Relaxed structures: F-43m AlSb(110) on P-4m2 Ga2AsP(112) [zincblende (110)]

3 cells of AlSb(110) on 2 of Ga2AsP(112), with [1-1-2] along [11-1]; the film is strained by +3.9% and +3.6% in the plane and −2.1% along its normal. The learned potential PET-MAD placed the film on the substrate, for up to three pairs of terminations. DFT then relaxed up to 6 Å on each side of the interface, with the rest of the substrate held and the rest of the film rigid, and the same atoms of each slab alone.

The strained slab of F-43m AlSb(110) alone (33 Al and 33 Sb atoms), relaxed in r2SCAN+rVV10:
66
Lattice="0 7.8446 0 -11.0655 0 0 0 0 35.84" pbc="T T F"
Sb -8.719 2.011 7.091
Sb -1.341 4.627 7.092
Sb -5.031 7.24 7.091
Al -0.214 2.31 7.844
Al -3.903 4.923 7.843
Al -7.591 7.539 7.843
Al -4.173 0.603 9.323
Al -7.861 3.218 9.323
Al -0.484 5.834 9.324
Sb -1.439 0.554 9.402
Sb -5.126 3.169 9.403
Sb -8.815 5.785 9.402
Sb -8.78 1.909 11.514
Al -0.462 1.942 11.524
Sb -1.403 4.525 11.514
Al -4.151 4.557 11.523
Sb -5.092 7.14 11.514
Al -7.839 7.172 11.524
Al -4.157 0.626 13.652
Sb -1.415 0.589 13.653
Al -7.845 3.241 13.652
Sb -5.104 3.204 13.653
Sb -8.792 5.819 13.653
Al -0.468 5.856 13.652
Sb -8.792 1.896 15.787
Al -0.468 1.933 15.786
Al -4.157 4.548 15.786
Sb -1.415 4.511 15.787
Sb -5.104 7.126 15.787
Al -7.845 7.163 15.786
Al -4.157 0.626 17.92
Sb -1.415 0.589 17.921
Al -7.845 3.241 17.92
Sb -5.104 3.204 17.921
Sb -8.792 5.819 17.921
Al -0.468 5.856 17.92
Sb -8.792 1.896 20.055
Al -0.468 1.933 20.054
Al -4.157 4.548 20.054
Sb -1.415 4.511 20.055
Sb -5.104 7.126 20.055
Al -7.845 7.163 20.054
Al -4.157 0.626 22.188
Sb -1.415 0.589 22.189
Al -7.845 3.241 22.188
Sb -5.104 3.204 22.189
Sb -8.792 5.819 22.189
Al -0.468 5.856 22.188
Sb -8.78 1.911 24.325
Al -0.462 1.943 24.318
Sb -1.403 4.526 24.325
Al -4.151 4.558 24.318
Sb -5.092 7.141 24.325
Al -7.839 7.173 24.318
Sb -1.437 0.555 26.439
Sb -5.126 3.17 26.439
Sb -8.814 5.785 26.439
Al -4.173 0.604 26.517
Al -7.861 3.219 26.517
Al -0.484 5.833 26.517
Al -0.214 2.309 27.998
Al -3.903 4.924 27.998
Al -7.591 7.539 27.998
Sb -8.719 2.011 28.749
Sb -1.341 4.626 28.749
Sb -5.03 7.241 28.749
